Relaxed structures: amorphous Si73Al21P6 oxide

A learned potential made each cell by melting and quenching, and DFT then relaxed it at 0 K.

A cell of the glass, with its volume free (Al8O67P2Si25), relaxed in r2SCAN+rVV10:
102
Lattice="11.1627 0 0 0 11.1627 0 0 0 11.1627" pbc="T T T"
O 1.85 1.522 0.245
O 1.587 7.127 0.251
O 6.923 6.347 0.407
O 4.368 1.058 0.518
Si 0.594 8.42 0.491
O 8.384 2.493 0.589
Si 1.684 5.551 0.636
O 1.182 9.961 0.679
Si 5.448 11.092 1.003
Si 1.002 0.297 1.238
O 0.213 5.024 1.213
Si 3.111 1.561 1.363
O 4.541 9.824 1.393
O 10.68 0.766 1.591
Al 9.237 1.714 1.817
O 10.882 8.121 1.811
O 2.709 5.554 1.917
Si 6.223 6.24 1.878
O 3.39 3 1.973
O 5.307 4.859 1.996
O 5.149 7.42 2.02
O 6.189 0.528 2.246
O 2.228 0.579 2.341
Si 3.804 4.49 2.397
Si 10.86 4.526 2.649
Si 4.46 8.746 2.577
O 9.869 3.21 2.716
O 2.93 8.482 2.904
O 7.229 6.304 3.105
O 8.093 1.8 3.328
O 9.895 5.706 3.263
Al 10.617 7.317 3.278
O 8.452 9.903 3.284
O 0.861 4.113 3.64
Al 6.395 1.297 3.737
O 5.164 9.259 3.947
O 1.016 6.854 4.044
O 5.335 2.637 4.095
Si 8.956 2.933 4.135
O 3.482 4.568 4.081
Al 1.915 8.375 4.221
Al 8.318 5.961 4.381
O 9.219 7.73 4.399
O 0.729 9.636 4.385
Al 1.744 5.247 4.563
P 8.597 9.203 4.555
O 8.271 4.224 4.68
Si 4.579 3.662 5.042
O 6.288 0.237 5.094
O 9.862 2.13 5.146
Si 5.901 9.867 5.235
O 7.309 8.97 5.397
O 5.564 4.872 5.465
O 9.579 9.872 5.558
Si 0.01 10.142 5.719
O 2.548 8.081 5.848
O 3.687 3.003 6.21
O 0.237 0.477 6.257
O 1.517 5.149 6.252
O 7.647 6.225 6.253
Si 10.195 1.536 6.597
O 4.983 9.594 6.552
Si 6.537 5.089 6.733
O 10.249 6.163 6.828
O 0.558 9.175 6.936
O 3.53 0.561 7.201
O 8.987 0.676 7.223
P 1.847 8.369 7.165
O 7.179 3.68 7.321
Si 0.548 5.765 7.364
O 10.566 2.782 7.512
Si 3.637 2.147 7.611
Al 8.803 6.804 7.608
Si 4.044 10.279 7.674
O 1.435 7.114 7.92
O 5.495 5.173 8.043
O 2.778 9.238 8.003
O 9.35 8.366 8.114
O 5.05 2.437 8.356
O 7.196 10.325 8.492
O 2.473 2.528 8.616
Si 6.043 3.688 8.56
Si 8.435 0.196 8.663
O 0.303 4.883 8.699
Si 10.548 3.55 8.942
O 7.835 6.345 8.999
O 4.697 10.344 9.126
O 7.949 1.522 9.399
O 9.085 3.899 9.508
O 9.555 10.564 9.535
Si 9.599 8.924 9.595
Si 6.143 9.83 9.63
O 6.092 8.225 9.818
O 0.055 2.638 10.051
Al 1.748 2.875 10.134
O 6.604 3.617 10.067
O 11.021 8.504 10.221
Si 8.05 2.885 10.253
Si 7.331 7.224 10.255
O 8.499 8.31 10.64
O 2.213 4.429 10.789
O 6.457 10.657 10.987

A cell of the glass, with its volume free (Al6O64P2Si25), relaxed in r2SCAN+rVV10:
97
Lattice="11.3463 0 0 0 11.3463 0 0 0 11.3463" pbc="T T T"
Si -0.001 3.853 -0.001
Si 6.392 6.108 0.118
Si 2.79 2.785 0.397
O 7.786 5.401 0.432
Al 1.478 6.487 0.363
O 11.091 9.21 0.442
O 1.2 2.997 0.717
O 3.809 3.917 0.991
O 10.127 4.267 0.977
O 3.254 1.454 1.196
O 9.591 6.935 1.227
O 5.394 6.055 1.406
Si 9.042 5.401 1.455
O 2.681 6.069 1.605
Si 10.625 8.132 1.564
Si 4.071 5.268 1.796
O 0.66 7.304 1.782
O 8.646 11 2.202
Si 3.379 1.288 2.791
O 8.541 5.003 2.919
O 10.141 8.878 2.897
O 10.755 1.256 2.971
Al 1.741 6.736 3.045
O 4.646 0.405 3.211
Si 9.222 0.786 3.297
O 6.105 3.573 3.34
Si 8.878 9.798 3.325
O 1.985 0.779 3.417
O 4.132 5.07 3.445
O 8.339 2.072 3.544
O 3.738 2.713 3.541
O 2.871 7.902 3.521
O 0.703 5.583 3.729
O 7.685 8.773 3.737
Al 7.82 3.704 3.807
Si 0.65 1.527 3.974
P 4.762 3.75 4.003
O 1.111 3.072 4.122
O 9.249 10.916 4.476
O 5.231 8.098 4.732
Si 0.439 4.404 4.765
Si 3.641 8.52 4.765
Si 4.791 11.249 4.756
Si 6.578 8.987 4.909
O 3.628 10.135 4.882
O 6.241 10.567 4.869
O 10.229 3.833 4.975
O 0.13 0.989 5.41
O 4.864 3.813 5.491
O 7.807 3.873 5.646
O 4.636 0.992 5.909
O 2.768 8.102 6.048
Si 9.248 3.334 6.129
O 0.854 4.942 6.195
O 8.947 1.702 6.376
O 7.198 8.712 6.367
Si 0.837 0.647 6.822
O 1.248 10.435 6.795
O 2.113 1.559 6.949
O 0.395 8.051 6.935
Al 5.677 3.329 6.991
Si 1.764 8.908 7.027
Al 3.706 1.14 7.376
P 8.039 1.187 7.527
O 6.696 1.871 7.46
O 8.03 11.014 7.47
O 10.113 3.584 7.602
Si 7.866 9.338 7.679
O 6.059 4.807 7.764
Al 0.259 4.915 7.792
O 9.239 8.539 7.848
O 4.141 2.815 7.887
O 11.178 1.094 8.067
Si 10.693 7.866 8.159
O 10.7 6.271 8.419
O 2.623 8.92 8.385
O 1.432 3.851 8.507
O 3.77 11.312 8.624
Si 10.324 2.286 8.721
O 5.278 7.22 8.674
O 8.778 1.653 8.826
Si 2.993 3.651 8.805
Si 5.189 5.607 8.832
O 3.624 5.145 8.856
O 6.899 9.269 8.955
O 11.235 8.858 9.314
Si 3.23 10.03 9.408
Si 5.753 8.389 9.703
O 10.71 2.94 10.121
O 4.51 9.32 10.148
O 3.064 2.755 10.17
O 5.718 5.221 10.314
O 1.924 10.335 10.393
Si 0.865 9.09 10.576
O 1.823 7.816 10.754
O 0.71 5.216 10.882
O 6.456 7.661 10.985

A cell of the glass, with its volume free (Al8O67P2Si25), relaxed in r2SCAN+rVV10:
102
Lattice="11.3453 0 0 0 11.3453 0 0 0 11.3453" pbc="T T T"
O 4.988 3.562 0.233
O 3.718 7.219 0.181
O 1.237 3.136 0.277
O 4.096 9.893 0.44
O 2.426 0.801 0.652
Si 0.082 5.938 0.905
Si 8.085 10.565 0.898
Al 5.093 11.187 0.961
O 9.081 3.27 1.187
Si 8.937 7.636 1.19
Si 4.015 8.493 1.192
O 8.774 0.649 1.302
O 8.899 9.243 1.399
O 5.672 5.467 1.471
O 10.418 7.089 1.486
O 6.614 10.636 1.489
O 5.556 8.097 1.597
Si 8.299 2.07 1.917
O 6.754 2.455 1.959
Al 1.099 3.39 1.994
Al 5.602 3.727 2.052
O 0.742 5.085 2.092
Si 6.282 6.824 2.182
O 7.876 6.924 2.218
Si 2.632 0.995 2.259
O 4.299 0.551 2.491
O 3.032 8.511 2.458
O 11.244 2.28 2.626
O 2.54 2.556 2.605
O 1.94 11.177 3.088
O 8.777 1.934 3.542
O 5.141 3.986 3.699
O 5.84 6.712 3.734
Al 2.507 9.633 3.666
Si 10.435 1.661 3.809
O 10.388 0.038 3.902
Si 4.672 0.308 4.144
O 6.188 0.7 4.285
O 9.368 8.999 4.473
O 4.216 10.065 4.491
O 8.07 6.695 4.896
O 1.428 9.206 4.935
O 3.632 1.221 4.954
Al 7.489 1.642 4.953
O 7.267 3.339 5.075
P 6.541 6.767 5.093
Si 9.731 10.479 5.053
O 10.734 2.306 5.245
Si 5.798 3.976 5.179
O 10.67 6.741 5.421
Si 9.338 7.644 5.37
O 8.347 11.306 5.584
O 6.061 5.529 5.81
O 6.152 8.041 5.755
Al 4.848 9.203 6.015
Si 1.003 9.979 6.28
O 10.756 10.378 6.284
Si 2.829 1.262 6.392
O 1.811 2.535 6.384
O 4.947 3.375 6.375
Si 0.238 2.878 6.508
O 1.873 11.31 6.474
O 0.051 4.477 6.581
Si 0.141 6.076 6.698
O 5.855 10.412 6.671
O 1.681 6.55 6.782
O 8.973 8.166 6.841
O 6.875 1.412 6.908
O 3.639 8.371 6.869
Si 7.219 11.158 6.896
Al 5.343 2.192 7.547
O 3.915 1.214 7.561
Si 2.312 7.836 7.583
O 1.181 9.009 7.56
O 10.884 2.164 7.769
O 10.734 6.62 8.046
O 8.043 10.559 8.094
Si 9.422 7.548 8.272
O 8.203 6.573 8.675
O 2.522 7.453 9.137
O 5.599 2.721 9.247
O 9.665 8.826 9.237
O 10.165 0.103 9.3
Si 10.832 1.564 9.26
Si 9.034 10.319 9.335
O 1.003 1.318 9.759
O 3.333 2.356 10.137
Si 7.667 6.055 10.109
O 9.979 2.597 10.16
O 6.079 6.06 10.17
O 8.173 4.533 10.405
O 3.265 5.184 10.352
P 4.814 2.412 10.503
Si 2.539 6.607 10.494
O 8.101 10.476 10.63
Si 1.939 1.919 10.909
O 5.273 1.13 11.146
Si 9.482 3.835 11.062
Al 4.806 5.464 11.135
O 8.355 7.142 11.115
O 10.555 5.008 11.239
O 1.146 6.692 11.278

A cell of the glass, with its volume free (Al6O64P2Si25), relaxed in r2SCAN+rVV10:
97
Lattice="10.9995 0 0 0 10.9995 0 0 0 10.9995" pbc="T T T"
O 9.265 4.024 0.07
O 2.438 9.707 0.231
O 0.727 3.003 0.326
O 2.916 5.064 0.295
O 6.604 7.584 0.318
O 5.538 0.898 0.371
O 7.678 10.568 0.365
O 1.121 6.748 0.783
O 10.863 9.054 0.77
Si 1.011 10.211 0.776
Si 10.671 7.446 0.91
Si 10.268 3.206 1.006
P 6.499 0.131 1.241
O 6.256 5.224 1.211
O 4.042 7.94 1.189
O 4.184 3.016 1.266
O 9.678 1.792 1.423
Si 3.29 4.26 1.604
Al 5.666 8.238 1.602
O 5.873 9.919 1.909
O 7.183 0.927 2.349
O 10.324 4.178 2.341
O 1.142 10.818 2.282
O 10.111 7.193 2.412
O 2.012 4.08 2.598
Si 5.761 5.469 2.691
Al 8.884 1.122 2.766
O 4.114 5.248 2.774
O 5.908 7.109 3.125
O 9.897 0.08 3.688
O 6.574 4.537 3.705
Si 0.42 10.514 3.718
O 8.702 2.634 3.802
Si 10.035 3.749 3.843
Si 10.89 7.434 3.824
O 2.745 1.944 3.903
O 0.485 8.92 3.91
Si 1.932 3.306 4.011
O 1.101 6.381 3.987
Al 2.743 5.928 4.167
O 0.372 3.122 4.46
Si 7.697 3.808 4.593
O 9.069 4.716 4.748
O 3.795 7.161 4.709
Si 5.324 7.581 4.705
O 5.666 9.138 4.813
O 1.309 0.113 4.951
O 9.739 7.331 4.964
O 2.665 4.357 5.076
O 4.007 0.075 5.221
Si 2.664 0.963 5.229
O 6.17 6.702 5.728
O 7.052 3.06 5.816
Si 5.295 10.358 5.848
O 6.596 0.296 6.043
Al 7.617 1.576 6.449
O 2.618 1.955 6.484
Si 9.681 7.199 6.559
Al 2.546 3.65 6.861
O 9.209 1.699 7.03
O 0 6.464 7.09
O 8.321 6.51 7.069
O 0.927 4.073 7.211
O 9.68 8.717 7.193
Si 6.723 6.474 7.251
O 4.865 9.709 7.269
O 6.198 5.027 7.711
O 3.68 4.429 7.879
O 10.677 10.741 8.023
Si 0.266 5.207 8.086
O 6.236 7.698 8.213
Si 10.015 1.211 8.343
P 10.38 9.283 8.474
Si 5.624 9.158 8.586
Si 5.027 4.496 8.749
O 9.809 4.898 8.733
O 0.227 2.088 8.94
O 6.82 10.228 8.887
O 0.513 8.537 8.991
O 8.796 0.952 9.422
O 1.181 5.5 9.38
O 5.287 3.089 9.506
O 9.203 9.38 9.527
Si 8.104 10.545 9.794
O 7.606 5.591 9.918
O 5.075 5.692 9.899
O 2.862 7.375 9.922
O 4.661 9.202 9.873
O 2.779 1.833 10.129
Si 9.166 5.329 10.142
Si 1.185 1.825 10.269
Si 2.006 6.177 10.551
Al 4.407 2.188 10.726
O 0.584 0.402 10.781
Si 6.36 6.083 10.791
O 9.729 6.692 10.831
Si 3.48 8.567 10.805

A cell of the glass, with its volume free (Al8O67P2Si25), relaxed in r2SCAN+rVV10:
102
Lattice="11.0949 0 0 0 11.0949 0 0 0 11.0949" pbc="T T T"
O 8.005 4.252 0.062
Si 1.516 4.526 0.208
O 6.943 0.121 0.306
O 10.946 8.181 0.286
O 5.887 8.667 0.282
O 7.669 6.78 0.474
O 5.404 2.196 0.607
Al 3.701 2.54 0.637
O 8.595 9.195 0.725
Si 4.375 9.137 0.821
O 9.44 0.531 0.86
Si 7.186 8.173 1.043
O 4.492 10.734 0.978
Si 5.664 0.727 1.153
Si 10.088 8.617 1.517
Si 8.519 4.238 1.599
O 1.411 4.324 1.769
O 9.894 5.094 1.771
O 8.943 2.747 2.053
O 3.227 2.433 2.271
O 4.192 8.444 2.288
O 10.709 9.828 2.344
Si 9.365 1.255 2.352
O 7.369 4.907 2.482
O 9.662 7.516 2.58
O 7.119 8.464 2.61
O 3.178 6.077 2.653
O 5.905 0.754 2.757
O 10.839 1.035 3.035
Si 1.896 5.161 3.05
Si 10.229 6.047 3.026
O 0.695 6.196 3.369
Si 3.988 7.268 3.373
O 1.785 10.625 3.437
P 0.344 10.719 3.418
O 8.322 0.637 3.456
Al 6.227 4.739 3.732
O 5.589 6.696 3.709
Si 3.473 2.997 3.755
O 4.702 4.046 3.757
Si 6.858 1.239 3.932
O 2.208 4.029 4.144
Si 6.668 7.936 4.067
O 6.979 2.822 4.188
O 9.536 5.487 4.357
O 3.656 1.838 4.845
O 3.39 7.686 4.781
O 10.706 10.29 4.76
O 7.933 7.43 4.903
O 6.004 9.08 4.926
O 7.138 5.029 5.324
O 6.267 0.766 5.427
Si 8.471 6.005 5.441
Al 7.161 3.333 5.871
Al 6.012 10.255 6.134
O 0.241 3.764 6.238
O 10.77 1.239 6.35
Al 4.518 1.548 6.286
Al 3.25 6.939 6.343
Si 11.048 10.774 6.299
O 8.709 2.892 6.387
O 1.745 6.075 6.472
O 4.287 10.607 6.494
O 5.529 3.183 6.555
O 1.469 10.281 6.587
O 2.983 3.773 6.732
O 4.585 5.832 6.661
Si 10.231 2.709 6.819
Si 1.539 4.547 6.876
O 9.061 6.056 6.891
Si 4.449 4.318 7.185
Si 2.942 9.986 7.246
O 9.882 10.094 7.308
O 7.338 10.259 7.367
O 3.239 8.382 7.522
O 4.023 1.597 7.953
P 8.589 9.805 8.113
O 10.242 2.792 8.456
O 1.262 4.397 8.495
Al 8.773 6.588 8.491
O 8.499 8.361 8.463
O 1.443 1.72 8.617
O 4.685 4.177 8.787
O 2.844 10.577 8.75
Si 2.919 1.12 9.013
Si 0.617 3.025 9.091
O 7.34 5.847 9.11
O 1.129 7.962 9.153
Al 2.842 7.988 9.348
O 3.574 6.429 9.428
O 8.714 10.612 9.478
O 10.059 6.407 9.596
Si 4.253 5.136 10.002
Si 0.25 7.12 10.174
O 3.086 1.49 10.535
Si 7.114 5.515 10.647
O 0.629 3.325 10.68
O 3.319 8.727 10.828
O 1.191 6.028 10.927
O 3.172 4.226 10.976
O 5.527 5.347 10.981
Si 8.413 10.762 11.089
